Relaxed crystal structures

Ag2PS3 (P21/c), relaxed in r2SCAN:
{"group": "P2_1/c", "cell": {"a": 6.678, "b": 11.585, "c": 20.026, "beta": 93.4}, "sites": [["Ag", "4e", -0.0142, 0.1512, 0.1299], ["Ag", "4e", 0.0379, 0.1231, 0.8852], ["Ag", "4e", 0.0131, 0.5923, 0.1564], ["Ag", "4e", 0.4258, 0.697, 0.4952], ["Ag", "4e", 0.4078, 0.5405, 0.9043], ["Ag", "4e", 0.4151, 0.7086, 0.1997], ["P", "4e", 0.0396, 0.0947, 0.5126], ["P", "4e", 0.3305, 0.5037, 0.7319], ["P", "4e", 0.442, 0.0101, 0.1269], ["S", "4e", 0.0375, 0.6191, 0.8915], ["S", "4e", 0.1573, 0.6467, 0.7322], ["S", "4e", 0.1354, 0.6916, 0.0537], ["S", "4e", 0.1792, 0.1472, 0.2463], ["S", "4e", 0.1979, 0.0226, 0.0609], ["S", "4e", 0.3347, 0.1129, 0.4986], ["S", "4e", 0.3936, 0.6574, 0.3725], ["S", "4e", 0.4108, 0.1428, 0.8881], ["S", "4e", 0.4208, 0.0136, 0.7037]]}

Ag2AsS3 (Cm), relaxed in r2SCAN:
{"group": "Cm", "cell": {"a": 6.96, "b": 11.286, "c": 6.943, "beta": 100.26}, "sites": [["Ag", "4b", 0.335, 0.1474, 0], ["Ag", "4b", 0.6354, 0.159, 0.523], ["As", "2a", 0.1389, 0, 0.4573], ["As", "2a", 0.8491, 0, 0.9995], ["S", "4b", 0.2671, 0.1586, 0.3515], ["S", "2a", 0.121, 0, 0.7666], ["S", "2a", 0.8098, 0, 0.3396], ["S", "4b", 0.6608, 0.1542, 0.889]]}

Ag4SbPS6 (Cm), relaxed in r2SCAN:
{"group": "Cm", "cell": {"a": 6.694, "b": 11.167, "c": 7.248, "beta": 96.74}, "sites": [["Ag", "4b", 0.33, 0.1431, 0], ["Ag", "4b", 0.6216, 0.1619, 0.5127], ["P", "2a", 0.1222, 0, 0.4278], ["Sb", "2a", 0.8775, 0, 0.9641], ["S", "4b", 0.2557, 0.1514, 0.3351], ["S", "2a", 0.1458, 0, 0.7099], ["S", "2a", 0.813, 0, 0.3348], ["S", "4b", 0.6551, 0.1633, 0.8599]]}

Ag4SbAsS6 (Cm), relaxed in r2SCAN:
{"group": "Cm", "cell": {"a": 6.867, "b": 11.406, "c": 7.176, "beta": 98.29}, "sites": [["Ag", "4b", 0.33, 0.1474, 0], ["Ag", "4b", 0.6281, 0.1646, 0.5159], ["As", "2a", 0.1302, 0, 0.4432], ["Sb", "2a", 0.8622, 0, 0.982], ["S", "4b", 0.2639, 0.1575, 0.3399], ["S", "2a", 0.1385, 0, 0.7486], ["S", "2a", 0.8015, 0, 0.3463], ["S", "4b", 0.6514, 0.1619, 0.8684]]}

Ag4AsPS6 (Cm), relaxed in r2SCAN:
{"group": "Cm", "cell": {"a": 6.906, "b": 11.083, "c": 6.92, "beta": 100.19}, "sites": [["Ag", "4b", 0.335, 0.1442, 0], ["Ag", "4b", 0.6256, 0.156, 0.5167], ["P", "2a", 0.1309, 0, 0.4471], ["As", "2a", 0.8539, 0, 0.9922], ["S", "4b", 0.2529, 0.1519, 0.3481], ["S", "2a", 0.1261, 0, 0.7371], ["S", "2a", 0.8203, 0, 0.3341], ["S", "4b", 0.6595, 0.1556, 0.8845]]}

Ag4AsPSe6 (Cm), relaxed in r2SCAN:
{"group": "Cm", "cell": {"a": 7.209, "b": 11.624, "c": 7.228, "beta": 99.59}, "sites": [["Ag", "4b", 0.335, 0.138, 0], ["Ag", "4b", 0.6309, 0.1588, 0.5249], ["P", "2a", 0.1383, 0, 0.453], ["As", "2a", 0.8558, 0, 0.9977], ["Se", "4b", 0.2664, 0.1565, 0.3516], ["Se", "2a", 0.1157, 0, 0.7552], ["Se", "2a", 0.8181, 0, 0.342], ["Se", "4b", 0.6618, 0.16, 0.8904]]}

Ag2Cd2GaAsSe6 (Cm), relaxed in r2SCAN:
{"group": "Cm", "cell": {"a": 7.024, "b": 12.256, "c": 7.405, "beta": 97.18}, "sites": [["Ag", "4b", 0.33, 0.1537, 0.98], ["Cd", "4b", 0.6003, 0.1649, 0.4848], ["Ga", "2a", 0.0888, 0, 0.4324], ["As", "2a", 0.8635, 0, 0.9395], ["Se", "4b", 0.2391, 0.16, 0.3231], ["Se", "2a", 0.1372, 0, 0.7646], ["Se", "2a", 0.7533, 0, 0.328], ["Se", "4b", 0.6661, 0.157, 0.8436]]}

Ag2Cd2GaAsTe6 (Cm), relaxed in r2SCAN:
{"group": "Cm", "cell": {"a": 7.555, "b": 13.21, "c": 7.835, "beta": 97.04}, "sites": [["Ag", "4b", 0.33, 0.1579, 0.98], ["Cd", "4b", 0.6128, 0.1659, 0.4943], ["Ga", "2a", 0.1053, 0, 0.4457], ["As", "2a", 0.8656, 0, 0.9564], ["Te", "4b", 0.255, 0.1617, 0.3302], ["Te", "2a", 0.1503, 0, 0.7867], ["Te", "2a", 0.7643, 0, 0.3405], ["Te", "4b", 0.6663, 0.1594, 0.8575]]}

Ag2Hg2GaAsSe6 (Cm), relaxed in r2SCAN:
{"group": "Cm", "cell": {"a": 6.992, "b": 12.195, "c": 7.427, "beta": 96.99}, "sites": [["Ag", "4b", 0.33, 0.1433, 0.98], ["Hg", "4b", 0.5795, 0.1568, 0.4932], ["Ga", "2a", 0.0775, 0, 0.4158], ["As", "2a", 0.8643, 0, 0.9333], ["Se", "4b", 0.2264, 0.1627, 0.3125], ["Se", "2a", 0.1296, 0, 0.749], ["Se", "2a", 0.7402, 0, 0.3115], ["Se", "4b", 0.6665, 0.1596, 0.8442]]}

Ag2Hg2GaAsSe6 (Cm), relaxed in BEEF-vdW:
{"group": "Cm", "cell": {"a": 7.194, "b": 12.533, "c": 7.614, "beta": 95.33}, "sites": [["Ag", "4b", 0.33, 0.1465, 0.98], ["Hg", "4b", 0.592, 0.1574, 0.4931], ["Ga", "2a", 0.0939, 0, 0.4268], ["As", "2a", 0.8585, 0, 0.9328], ["Se", "4b", 0.243, 0.1612, 0.3206], ["Se", "2a", 0.1333, 0, 0.7579], ["Se", "2a", 0.7636, 0, 0.3207], ["Se", "4b", 0.6681, 0.1586, 0.8445]]}

Ag2Hg2InAsSe6 (Cm), relaxed in BEEF-vdW:
{"group": "Cm", "cell": {"a": 7.281, "b": 12.756, "c": 7.688, "beta": 96.04}, "sites": [["Ag", "4b", 0.33, 0.1511, 0.98], ["Hg", "4b", 0.5803, 0.1553, 0.4958], ["In", "2a", 0.0844, 0, 0.4252], ["As", "2a", 0.8474, 0, 0.9375], ["Se", "4b", 0.2405, 0.1713, 0.3164], ["Se", "2a", 0.1279, 0, 0.7784], ["Se", "2a", 0.7316, 0, 0.3143], ["Se", "4b", 0.6637, 0.1574, 0.8432]]}
